Relaxed structures: Fr2ThI6

Films of Fr2ThI6 were cut with (0001) or (10-10) faces. Each has the bulk's composition, and bare surfaces. Indices refer to the conventional cell of the ordered crystal (P-3m1). The in-plane lattice was held at the bulk's, and all atoms relaxed.

Fr2ThI6 (P-3m1), relaxed in GAM (VASP):
{"group": "P-3m1", "cell": {"a": 8.761, "c": 7.215}, "sites": [["Fr", "2d", "1/3", "2/3", 0.2504], ["I", "6i", 0.1687, 0.3374, 0.7575], ["Th", "1a", 0, 0, 0]]}

Fr2ThI6 (P-3m1), relaxed in r2SCAN+D3(BJ)-ATM (our DFT code):
{"group": "P-3m1", "cell": {"a": 8.524, "c": 6.95}, "sites": [["Fr", "2d", "1/3", "2/3", 0.2458], ["I", "6i", 0.1712, 0.3424, 0.7505], ["Th", "1a", 0, 0, 0]]}

The (0001) surface of Fr2ThI6 (P-3m1), 13.7 Å film, relaxed in HSE06 (our DFT code):
18
Lattice="8.658 0 0 -4.329 7.498 0 0 0 23.3217" pbc="T T F"
I 2.174 1.255 6.28
I 6.484 1.255 6.28
I 4.329 4.987 6.28
Fr 0 4.999 6.589
Th 0 0 8.021
Fr 4.329 2.499 9.698
I 0 2.513 9.793
I -2.153 6.242 9.793
I 2.153 6.242 9.793
I 2.176 1.256 13.528
I 6.482 1.256 13.528
I 4.329 4.985 13.528
Fr 0 4.999 13.623
Th 0 0 15.301
Fr 4.329 2.499 16.732
I 0 2.511 17.042
I -2.155 6.243 17.042
I 2.155 6.243 17.042

The (0001) surface of Fr2ThI6 (P-3m1), 13.7 Å film, relaxed in PBEsol (our DFT code):
18
Lattice="8.3968 0 0 -4.1984 7.2718 0 0 0 23.3217" pbc="T T F"
I 2.158 1.246 6.463
I 6.239 1.246 6.463
I 4.198 4.78 6.463
Fr 0 4.848 6.788
Th 0 0 8.188
Fr 4.198 2.424 9.854
I 0 2.483 9.958
I -2.048 6.03 9.958
I 2.048 6.03 9.958
I 2.151 1.242 13.363
I 6.246 1.242 13.363
I 4.198 4.788 13.363
Fr 0 4.848 13.467
Th 0 0 15.134
Fr 4.198 2.424 16.533
I 0 2.492 16.859
I -2.04 6.026 16.859
I 2.04 6.026 16.859

The (0001) surface of Fr2ThI6 (P-3m1), 13.7 Å film, relaxed in r2SCAN (our DFT code):
18
Lattice="8.608 0 0 -4.304 7.4548 0 0 0 23.3217" pbc="T T F"
I 2.183 1.26 6.358
I 6.425 1.26 6.358
I 4.304 4.934 6.358
Fr 0 4.97 6.644
Th 0 0 8.101
Fr 4.304 2.485 9.835
I 0 2.522 9.879
I -2.12 6.194 9.879
I 2.12 6.194 9.879
I 2.184 1.261 13.443
I 6.424 1.261 13.443
I 4.304 4.933 13.443
Fr 0 4.97 13.486
Th 0 0 15.221
Fr 4.304 2.485 16.677
I 0 2.52 16.964
I -2.121 6.195 16.964
I 2.121 6.195 16.964

The (0001) surface of Fr2ThI6 (P-3m1), 13.7 Å film, relaxed in GAM (VASP):
18
Lattice="8.7624 0 0 -4.3812 7.5884 0 0 0 23.3217" pbc="T T F"
I 2.203 1.272 6.245
I 6.56 1.272 6.245
I 4.381 5.045 6.245
Fr 0 5.059 6.508
Th 0 0 7.997
I 0 2.544 9.798
Fr 4.381 2.529 9.828
I -2.178 6.316 9.798
I 2.178 6.316 9.798
I 2.203 1.272 13.523
I 6.559 1.272 13.523
I 4.381 5.044 13.523
Fr 0 5.059 13.494
Th 0 0 15.325
Fr 4.381 2.529 16.813
I 0 2.543 17.077
I -2.179 6.317 17.077
I 2.179 6.317 17.077

The (0001) surface of Fr2ThI6 (P-3m1), 13.7 Å film, relaxed in r2SCAN+D3(BJ)-ATM (our DFT code):
18
Lattice="8.5244 0 0 -4.2622 7.3823 0 0 0 23.3217" pbc="T T F"
I 2.176 1.256 6.401
I 6.349 1.256 6.401
I 4.262 4.87 6.401
Fr 0 4.922 6.673
Th 0 0 8.147
I 0 2.515 9.923
Fr 4.262 2.461 9.869
I -2.084 6.125 9.923
I 2.084 6.125 9.923
I 2.178 1.257 13.399
I 6.347 1.257 13.399
I 4.262 4.868 13.399
Fr 0 4.922 13.453
Th 0 0 15.174
Fr 4.262 2.461 16.648
I 0 2.512 16.921
I -2.086 6.126 16.921
I 2.086 6.126 16.921

The (10-10) surface of Fr2ThI6 (P-3m1), 14.5 Å film, relaxed in GAM (VASP):
18
Lattice="7.2136 0 0 0 8.7624 0 0 0 25.2679" pbc="T T F"
I 1.831 4.381 6.296
Fr 1.962 0 6.803
I 5.538 2.108 7.48
I 5.538 6.655 7.48
Th 7.21 4.381 8.754
I 1.729 2.193 10.18
I 1.729 6.569 10.18
I 5.42 4.381 11.297
Fr 5.447 0 11.393
Fr 1.767 4.381 13.875
I 1.793 0 13.971
I 5.485 2.188 15.088
I 5.485 6.575 15.088
Th 0.004 0 16.514
I 1.675 2.273 17.787
I 1.675 6.489 17.787
Fr 5.252 4.381 18.465
I 5.383 0 18.972

The (10-10) surface of Fr2ThI6 (P-3m1), 14.5 Å film, relaxed in r2SCAN+D3(BJ)-ATM (our DFT code):
18
Lattice="6.9501 0 0 0 8.5244 0 0 0 25.2679" pbc="T T F"
I 1.765 4.262 6.393
Fr 1.784 0 6.905
I 5.257 2.024 7.656
I 5.257 6.5 7.656
Th 0.001 4.262 8.879
I 1.727 2.104 10.259
I 1.727 6.42 10.259
Fr 5.249 0 11.419
I 5.207 4.262 11.41
Fr 1.701 4.262 13.849
I 1.743 0 13.857
I 5.223 2.158 15.009
I 5.223 6.366 15.009
Th 6.949 0 16.389
I 1.693 2.238 17.612
I 1.693 6.287 17.612
Fr 5.166 4.262 18.363
I 5.186 0 18.875
